Relaxed structures: Fm-3m Pt(100) on P63mc MoN(10-10)

4 cells of Pt(100) on 1 of MoN(10-10), with [01-1] along [0001]; the film is strained by +3.0% and +1.3% in the plane and −3.6% along its normal. The learned potential PET-MAD placed the film on the substrate, for up to three pairs of terminations. DFT then relaxed up to 6 Å on each side of the interface, with the rest of the substrate held and the rest of the film rigid, and the same atoms of each slab alone.

The interface (Mo24N24Pt24), relaxed in r2SCAN+rVV10:
72
Lattice="5.6371 0 0 0 5.7333 0 0 0 38.4" pbc="T T F"
N 4.26 2.861 6.781
N 4.222 5.728 6.77
Mo 5.546 1.385 7.522
Mo 2.896 1.468 7.535
Mo 2.896 4.26 7.534
Mo 5.545 4.346 7.521
N 1.39 2.864 7.998
N 1.437 5.729 8.003
N 4.235 1.429 9.085
N 4.244 4.292 9.084
Mo 0.046 0.001 9.816
Mo 2.782 2.87 9.782
Mo 2.799 5.723 9.819
Mo 0.021 2.856 9.898
N 1.449 1.425 10.688
N 1.438 4.301 10.689
N 4.111 2.866 11.511
N 4.286 5.732 11.498
Mo 0.01 1.549 12.293
Mo 0.01 4.184 12.293
Mo 2.828 1.318 12.427
Mo 2.828 4.416 12.427
N 1.278 0 13.188
N 1.456 2.867 13.189
N 4.275 1.435 14.016
N 4.275 4.299 14.016
Mo 2.828 0 14.709
Mo 2.793 2.867 14.843
Mo 5.612 2.867 14.843
Mo 0.01 0 14.977
N 1.445 1.438 15.669
N 1.466 4.293 15.672
N 4.099 0 16.506
N 4.275 2.866 16.49
Mo 0.002 1.323 17.284
Mo 0.005 4.407 17.262
Mo 2.819 1.554 17.396
Mo 2.829 4.201 17.412
N 1.291 2.863 18.107
N 1.476 5.728 18.114
N 4.215 1.451 18.954
N 4.344 4.237 18.975
Mo 5.631 0.119 19.713
Mo 2.733 2.978 19.701
Mo 2.836 5.598 19.755
Mo 5.468 2.732 20.134
N 1.464 1.433 20.359
N 1.269 4.293 20.359
Pt 4.157 1.173 22.003
Pt 4.071 4.052 22.022
Pt 1.331 1.184 22.294
Pt 1.261 4.052 22.297
Pt 5.493 2.622 24.143
Pt 2.759 5.49 24.116
Pt 2.749 2.622 24.157
Pt 5.499 5.495 24.16
Pt 1.313 1.195 26.055
Pt 4.128 1.186 26.063
Pt 1.3 4.063 26.053
Pt 4.116 4.054 26.061
Pt 2.713 2.623 27.938
Pt 5.532 2.623 27.938
Pt 2.713 5.489 27.938
Pt 5.532 5.489 27.938
Pt 1.306 1.189 29.829
Pt 4.124 1.189 29.829
Pt 1.306 4.056 29.829
Pt 4.124 4.056 29.829
Pt 2.717 2.625 31.673
Pt 5.535 2.625 31.673
Pt 2.717 5.491 31.673
Pt 5.535 5.491 31.673

The strained slab of Fm-3m Pt(100) alone (Pt24), relaxed in r2SCAN+rVV10:
24
Lattice="5.6371 0 0 0 5.7333 0 0 0 22.4" pbc="T T F"
Pt 1.321 1.185 6.53
Pt 4.14 1.185 6.53
Pt 1.321 4.053 6.53
Pt 4.139 4.053 6.53
Pt 2.73 2.619 8.381
Pt 5.548 2.619 8.381
Pt 2.73 5.485 8.382
Pt 5.548 5.485 8.382
Pt 1.319 1.185 10.26
Pt 4.138 1.185 10.26
Pt 1.32 4.051 10.26
Pt 4.138 4.051 10.26
Pt 2.729 2.618 12.145
Pt 5.547 2.618 12.145
Pt 2.729 5.484 12.145
Pt 5.547 5.484 12.145
Pt 1.321 1.184 14.036
Pt 4.14 1.184 14.036
Pt 1.321 4.051 14.036
Pt 4.14 4.051 14.036
Pt 2.732 2.62 15.88
Pt 5.551 2.62 15.88
Pt 2.732 5.486 15.88
Pt 5.551 5.486 15.88

The interface (Mo24N24Pt24), relaxed in r2SCAN+rVV10:
72
Lattice="5.6371 0 0 0 5.7333 0 0 0 38.4" pbc="T T F"
N 4.214 1.425 6.774
N 4.211 4.296 6.775
Mo 5.54 2.867 7.509
Mo 2.943 5.731 7.476
Mo 2.887 2.859 7.56
Mo 5.578 5.729 7.561
N 1.404 1.426 7.99
N 1.407 4.297 7.988
N 4.276 2.859 9.091
N 4.151 5.726 9.077
Mo 0.027 1.347 9.813
Mo 0.027 4.372 9.811
Mo 2.785 1.515 9.871
Mo 2.787 4.21 9.873
N 1.301 2.862 10.683
N 1.45 5.728 10.685
N 4.258 1.433 11.501
N 4.256 4.3 11.5
Mo 2.828 2.867 12.222
Mo 2.793 0 12.356
Mo 5.612 0 12.356
Mo 0.01 2.867 12.49
N 1.456 1.432 13.183
N 1.456 4.301 13.183
N 4.275 0 14.01
N 4.097 2.867 14.011
Mo 0.01 1.549 14.772
Mo 0.01 4.184 14.772
Mo 2.828 1.318 14.905
Mo 2.828 4.416 14.905
N 1.459 2.865 15.667
N 1.275 5.729 15.657
N 4.321 1.398 16.504
N 4.234 4.261 16.484
Mo 2.818 0.025 17.202
Mo 2.82 2.747 17.309
Mo 0.006 2.915 17.352
Mo 0.001 5.632 17.438
N 1.388 1.39 18.109
N 1.504 4.265 18.099
N 4.271 2.874 18.943
N 4.102 5.671 18.956
Mo 5.634 1.273 19.724
Mo 2.857 1.561 19.746
Mo 0.086 4.4 19.708
Mo 3.008 4.154 20.096
N 1.355 2.859 20.344
N 1.565 5.72 20.349
Pt 4.343 2.647 22.003
Pt 4.394 5.525 21.997
Pt 1.532 2.636 22.279
Pt 1.574 5.502 22.288
Pt 0.086 1.211 24.106
Pt 2.983 1.214 24.145
Pt 0.094 4.074 24.14
Pt 2.987 4.079 24.137
Pt 1.532 2.644 26.044
Pt 4.355 2.638 26.049
Pt 1.543 5.514 26.04
Pt 4.365 5.508 26.048
Pt 0.132 1.207 27.925
Pt 2.951 1.207 27.925
Pt 0.132 4.074 27.925
Pt 2.951 4.074 27.925
Pt 1.544 2.641 29.816
Pt 4.362 2.641 29.816
Pt 1.544 5.507 29.816
Pt 4.362 5.507 29.816
Pt 0.136 1.209 31.66
Pt 2.954 1.209 31.66
Pt 0.136 4.076 31.66
Pt 2.954 4.076 31.66
